Relaxed structures: Fm-3m Ir(111) on Pm-3m ZrRu(100)

5 cells of Ir(111) on 3 of ZrRu(100), with [1-21] along [011]; the film is strained by +1.9% and −2.0% in the plane and +0.1% along its normal. The learned potential PET-MAD placed the film on the substrate, for up to three pairs of terminations. DFT then relaxed up to 6 Å on each side of the interface, with the rest of the substrate held and the rest of the film rigid, and the same atoms of each slab alone.

The interface (Ir30Ru12Zr12), relaxed in r2SCAN+rVV10:
54
Lattice="3.2541 3.2541 0 -6.5082 3.2541 0 0 0 38.4" pbc="T T F"
Ru -1.629 1.621 6.953
Ru -4.883 4.875 6.953
Ru -1.629 4.875 6.953
Zr -3.255 3.247 8.206
Zr -0.001 3.247 8.206
Zr -3.255 6.502 8.206
Ru -1.628 1.624 9.939
Ru -4.882 4.878 9.939
Ru -1.628 4.878 9.939
Zr 0 0 11.497
Zr -3.254 3.254 11.497
Zr 0 3.254 11.497
Ru -1.631 1.624 13.149
Ru 1.623 1.623 13.148
Ru -1.628 4.877 13.148
Zr -3.259 3.248 14.79
Zr -0.005 3.249 14.787
Zr -3.258 6.502 14.784
Ru -1.632 1.621 16.356
Ru 1.619 1.622 16.362
Ru -1.633 4.874 16.366
Zr 3.186 3.189 18.085
Zr -3.204 3.299 18.11
Zr -0.005 3.265 18.107
Ir 0.621 0.931 20.4
Ir -3.965 2.163 20.366
Ir -1.36 2.831 20.401
Ir 1.307 3.474 20.438
Ir -3.311 4.808 20.445
Ir -0.878 1.36 22.648
Ir -2.853 3.299 22.64
Ir -0.241 3.955 22.634
Ir -2.189 5.913 22.645
Ir 1.723 2.017 22.661
Ir -2.4 1.796 24.839
Ir -1.752 4.399 24.834
Ir 0.202 2.455 24.851
Ir 2.807 3.098 24.852
Ir -4.353 3.751 24.851
Ir 0.648 0.951 27.06
Ir -3.908 2.253 27.06
Ir -1.304 2.904 27.06
Ir 1.299 3.554 27.06
Ir -3.257 4.856 27.06
Ir -0.856 1.396 29.259
Ir 1.747 2.046 29.259
Ir -2.808 3.348 29.259
Ir -0.205 3.999 29.259
Ir -2.158 5.951 29.259
Ir -2.36 1.841 31.421
Ir 0.243 2.492 31.421
Ir 2.846 3.142 31.421
Ir -4.313 3.793 31.421
Ir -1.709 4.444 31.421

The strained slab of Fm-3m Ir(111) alone (Ir30), relaxed in r2SCAN+rVV10:
30
Lattice="3.2541 3.2541 0 -6.5082 3.2541 0 0 0 24" pbc="T T F"
Ir 0.604 0.878 6.541
Ir -3.952 2.18 6.541
Ir -1.349 2.831 6.541
Ir 1.255 3.482 6.541
Ir -3.301 4.783 6.541
Ir -0.901 1.341 8.698
Ir 1.702 1.991 8.698
Ir -2.854 3.293 8.698
Ir -0.251 3.944 8.698
Ir -2.203 5.896 8.698
Ir -2.413 1.778 10.902
Ir 0.19 2.428 10.902
Ir 2.794 3.079 10.902
Ir -4.365 3.73 10.902
Ir -1.762 4.381 10.902
Ir 0.638 0.927 13.118
Ir -3.917 2.229 13.118
Ir -1.314 2.88 13.118
Ir 1.289 3.53 13.118
Ir -3.267 4.832 13.118
Ir -0.866 1.372 15.317
Ir 1.737 2.022 15.317
Ir -2.818 3.324 15.317
Ir -0.215 3.975 15.317
Ir -2.167 5.927 15.317
Ir -2.37 1.817 17.479
Ir 0.233 2.468 17.479
Ir 2.837 3.119 17.479
Ir -4.322 3.769 17.479
Ir -1.719 4.42 17.479

The interface (Ir30Ru12Zr12), relaxed in r2SCAN+rVV10:
54
Lattice="3.2541 3.2541 0 -6.5082 3.2541 0 0 0 38.4" pbc="T T F"
Zr 0 0.003 7.002
Zr -3.254 3.257 7.002
Zr 0 3.257 7.002
Ru -1.628 1.625 8.554
Ru 1.626 1.625 8.554
Ru -1.628 4.879 8.554
Zr -6.504 3.257 10.247
Zr -3.249 3.257 10.247
Zr 0.005 3.257 10.247
Ru -1.627 1.627 11.868
Ru 1.627 1.627 11.868
Ru -1.627 4.881 11.868
Zr 0 0.001 13.516
Zr -3.256 3.255 13.512
Zr -0.002 3.255 13.514
Ru -1.627 1.632 15.075
Ru 1.625 1.631 15.074
Ru -1.632 4.885 15.075
Zr -3.282 3.243 16.796
Zr 0.027 3.28 16.8
Zr 3.242 3.252 16.808
Ru -1.582 1.704 18.16
Ru -1.674 4.846 18.171
Ru -4.894 4.864 18.166
Ir 0.209 1.44 20.379
Ir -4.333 2.753 20.387
Ir -1.708 3.353 20.37
Ir 0.885 4.011 20.417
Ir -3.634 5.3 20.38
Ir -1.268 1.881 22.586
Ir 1.352 2.525 22.564
Ir -5.819 3.193 22.561
Ir -3.208 3.842 22.566
Ir -0.616 4.499 22.562
Ir -2.78 2.332 24.776
Ir -0.175 2.98 24.771
Ir 2.433 3.626 24.778
Ir -4.725 4.282 24.782
Ir -2.126 4.939 24.782
Ir 0.275 1.478 26.994
Ir -4.281 2.78 26.994
Ir -1.678 3.431 26.994
Ir 0.925 4.082 26.994
Ir -3.63 5.383 26.994
Ir -1.23 1.923 29.194
Ir 1.374 2.574 29.194
Ir -5.785 3.225 29.194
Ir -3.182 3.876 29.194
Ir -0.579 4.526 29.194
Ir -0.781 0.416 31.355
Ir -2.734 2.368 31.355
Ir -0.13 3.019 31.355
Ir -4.686 4.321 31.355
Ir -2.083 4.971 31.355
